Relaxed surfaces of Sc3B5Si (Cmcm)

Miller indices refer to the conventional cell with roughly a = 3.6 Å, b = 35.0 Å, c = 3.1 Å. A slab's termination, or an adsorbate's site, needn't be the most stable one. Unless it was free, the lattice is the bulk crystal's, which may come from another functional.

A (010) slab (10 B, 6 Sc and 2 Si atoms), relaxed in r2SCAN:
18
Lattice="3.154 0 0 0 3.571 0 0 0 31.194" pbc="T T F"
Si 0.789 0 7.57
Sc 2.366 1.786 8.802
B 0.789 0 9.727
B 2.366 0 10.616
Sc 0.789 1.786 11.52
B 2.366 0 12.43
B 0.789 0 13.334
Sc 2.366 1.786 14.236
B 0.789 0 15.145
B 2.366 0 16.049
Sc 0.789 1.786 16.958
B 2.366 0 17.86
B 0.789 0 18.764
Sc 2.366 1.786 19.674
B 0.789 0 20.578
B 2.366 0 21.467
Sc 0.789 1.786 22.392
Si 2.366 0 23.624
